Relaxed structures: I4/mmm In(110) on Pnma CaSc2O4(001)

8 cells of In(110) on 3 of CaSc2O4(001), with [1-10] along [010]; the film is strained by +0.7% and −0.2% in the plane and −0.2% along its normal. The learned potential PET-MAD placed the film on the substrate, for up to three pairs of terminations. DFT then relaxed up to 6 Å on each side of the interface, with the rest of the substrate held and the rest of the film rigid, and the same atoms of each slab alone.

The interface (Ca24In40O96Sc48), relaxed in r2SCAN+rVV10:
208
Lattice="9.4184 0 0 0 9.4215 0 0 0 46.08" pbc="T T F"
O 2.358 0.22 6.651
O 5.497 0.22 6.651
O 8.637 0.22 6.651
O 0.786 6.764 7.232
O 3.925 6.764 7.232
O 7.064 6.764 7.232
Ca 2.356 2.308 7.407
Ca 5.496 2.308 7.407
Ca 8.635 2.308 7.407
Sc 0.788 8.822 7.563
Sc 3.927 8.822 7.563
Sc 7.067 8.822 7.563
Sc 2.356 5.635 7.709
Sc 5.495 5.635 7.709
Sc 8.635 5.635 7.709
O 0.786 4.053 7.762
O 3.926 4.053 7.762
O 7.065 4.053 7.762
O 0.786 1.339 8.757
O 3.926 1.339 8.757
O 7.065 1.339 8.757
O 2.355 8.338 9.181
O 5.494 8.338 9.181
O 8.634 8.338 9.181
O 2.356 5.462 9.701
O 5.495 5.462 9.701
O 8.634 5.462 9.701
Sc 2.356 0.749 10.104
Sc 5.495 0.749 10.104
Sc 8.635 0.749 10.104
Sc 0.787 4.044 10.111
Sc 3.926 4.044 10.111
Sc 7.066 4.044 10.111
Ca 0.785 7.195 10.496
Ca 3.925 7.195 10.496
Ca 7.064 7.195 10.496
O 2.355 2.816 10.79
O 5.494 2.816 10.79
O 8.634 2.816 10.79
O 0.786 0.238 11.315
O 3.926 0.238 11.315
O 7.065 0.238 11.315
O 0.785 4.907 12.003
O 3.924 4.907 12.003
O 7.064 4.907 12.003
O 2.355 7.46 12.486
O 5.494 7.46 12.486
O 8.633 7.46 12.486
Ca 0.785 2.409 12.702
Ca 3.924 2.409 12.702
Ca 7.064 2.409 12.702
Sc 2.355 5.465 13.213
Sc 5.494 5.465 13.213
Sc 8.633 5.465 13.213
Sc 0.785 8.754 13.156
Sc 3.924 8.754 13.156
Sc 7.064 8.754 13.156
O 2.355 0.754 13.557
O 5.494 0.754 13.557
O 8.633 0.754 13.557
O 2.355 3.539 14.141
O 5.494 3.539 14.141
O 8.633 3.539 14.141
O 0.785 5.883 14.663
O 3.924 5.883 14.663
O 7.064 5.883 14.663
O 0.785 8.667 15.246
O 3.924 8.667 15.246
O 7.064 8.667 15.246
Sc 2.355 0.668 15.647
Sc 5.494 0.668 15.647
Sc 8.633 0.668 15.647
Sc 0.785 3.957 15.59
Sc 3.924 3.957 15.59
Sc 7.064 3.957 15.59
Ca 2.355 7.013 16.101
Ca 5.494 7.013 16.101
Ca 8.633 7.013 16.101
O 0.785 1.962 16.317
O 3.924 1.962 16.317
O 7.064 1.962 16.317
O 2.355 4.515 16.8
O 5.494 4.515 16.8
O 8.633 4.515 16.8
O 2.355 9.226 17.555
O 5.494 9.226 17.555
O 8.633 9.226 17.555
O 0.785 6.673 18.038
O 3.924 6.673 18.038
O 7.064 6.673 18.038
Ca 2.355 2.302 18.254
Ca 5.494 2.302 18.254
Ca 8.633 2.302 18.254
Sc 2.355 5.378 18.708
Sc 5.494 5.378 18.708
Sc 8.633 5.378 18.708
Sc 0.785 8.667 18.765
Sc 3.924 8.667 18.765
Sc 7.064 8.667 18.765
O 0.785 3.956 19.109
O 3.924 3.956 19.109
O 7.064 3.956 19.109
O 0.785 1.172 19.692
O 3.924 1.172 19.692
O 7.064 1.172 19.692
O 2.355 8.25 20.214
O 5.494 8.25 20.214
O 8.633 8.25 20.214
O 2.355 5.465 20.798
O 5.494 5.465 20.798
O 8.633 5.465 20.798
Sc 2.355 0.754 21.142
Sc 5.494 0.754 21.142
Sc 8.633 0.754 21.142
Sc 0.785 4.043 21.199
Sc 3.924 4.043 21.199
Sc 7.064 4.043 21.199
Ca 0.785 7.119 21.653
Ca 3.924 7.119 21.653
Ca 7.064 7.119 21.653
O 2.355 2.749 21.869
O 5.494 2.749 21.869
O 8.633 2.749 21.869
O 0.785 0.196 22.352
O 3.924 0.196 22.352
O 7.064 0.196 22.352
O 0.79 4.955 23.05
O 3.924 4.954 23.054
O 7.058 4.955 23.05
O 2.357 7.492 23.584
O 5.491 7.492 23.584
O 8.633 7.49 23.584
Ca 0.788 2.405 23.814
Ca 3.924 2.413 23.82
Ca 7.06 2.405 23.814
Sc 8.633 5.461 24.236
Sc 2.357 5.471 24.255
Sc 5.491 5.471 24.255
Sc 0.789 8.739 24.263
Sc 3.924 8.745 24.274
Sc 7.058 8.739 24.263
O 8.633 0.737 24.646
O 2.357 0.731 24.665
O 5.492 0.731 24.665
O 8.633 3.593 25.137
O 2.363 3.598 25.161
O 5.485 3.598 25.161
O 0.792 5.935 25.665
O 3.924 5.937 25.692
O 7.056 5.936 25.665
O 0.772 8.669 26.44
O 7.075 8.669 26.441
O 3.924 8.671 26.462
Sc 0.789 3.977 26.632
Sc 7.059 3.977 26.632
Sc 2.348 0.777 26.703
Sc 5.499 0.777 26.703
Sc 8.633 0.787 26.659
Sc 3.924 3.994 26.671
O 0.78 1.976 27.028
O 7.067 1.976 27.029
Ca 8.633 6.95 27.023
O 3.924 1.98 27.094
Ca 2.354 6.96 27.096
Ca 5.494 6.959 27.097
O 8.633 4.721 27.706
O 2.339 4.716 27.766
O 5.509 4.716 27.766
In 8.63 4.359 29.875
In 1.708 9.2 29.903
In 6.132 9.207 29.907
In 3.917 1.915 29.954
In 2.195 4.444 29.98
In 5.647 4.44 29.981
In 3.922 7.046 30.322
In 8.626 7.445 30.354
In 8.633 1.443 30.617
In 3.92 0.12 32.475
In 6.333 2.347 32.51
In 1.513 2.353 32.511
In 1.481 7.506 32.542
In 6.359 7.504 32.545
In 3.922 4.99 32.698
In 8.634 5.111 32.758
In 1.573 0.31 34.827
In 6.282 0.31 34.827
In 3.927 2.665 34.827
In 8.636 2.665 34.827
In 1.573 5.02 34.827
In 6.282 5.02 34.827
In 3.927 7.376 34.827
In 8.636 7.376 34.827
In 3.928 0.304 37.157
In 8.637 0.304 37.157
In 1.574 2.66 37.157
In 6.283 2.66 37.157
In 3.928 5.015 37.157
In 8.637 5.015 37.157
In 1.574 7.37 37.157
In 6.283 7.37 37.157
In 1.574 0.308 39.488
In 6.283 0.308 39.488
In 3.928 2.664 39.488
In 8.638 2.664 39.488
In 1.574 5.019 39.488
In 6.283 5.019 39.488
In 3.928 7.375 39.488
In 8.638 7.375 39.488

The strained slab of I4/mmm In(110) alone (In40), relaxed in r2SCAN+rVV10:
40
Lattice="9.4184 0 0 0 9.4215 0 0 0 22.4" pbc="T T F"
In 1.585 0.236 6.55
In 6.303 0.234 6.546
In 3.922 2.57 6.538
In 8.637 2.598 6.539
In 6.28 4.945 6.543
In 8.651 7.299 6.548
In 1.584 4.946 6.551
In 3.925 7.298 6.553
In 3.946 0.241 8.887
In 8.633 0.233 8.881
In 1.559 2.582 8.884
In 6.284 2.598 8.878
In 3.923 4.927 8.883
In 8.64 4.95 8.886
In 1.575 7.311 8.893
In 6.279 7.29 8.878
In 1.571 0.235 11.201
In 6.28 0.235 11.201
In 3.925 2.591 11.201
In 8.634 2.591 11.201
In 1.571 4.946 11.201
In 6.28 4.946 11.201
In 3.925 7.302 11.201
In 8.634 7.302 11.201
In 3.926 0.23 13.531
In 8.636 0.23 13.531
In 1.572 2.586 13.531
In 6.281 2.586 13.531
In 3.926 4.941 13.531
In 8.636 4.941 13.531
In 1.572 7.296 13.531
In 6.281 7.296 13.531
In 1.572 0.234 15.862
In 6.281 0.234 15.862
In 3.927 2.59 15.862
In 8.636 2.59 15.862
In 1.572 4.945 15.862
In 6.281 4.945 15.862
In 3.927 7.3 15.862
In 8.636 7.3 15.862
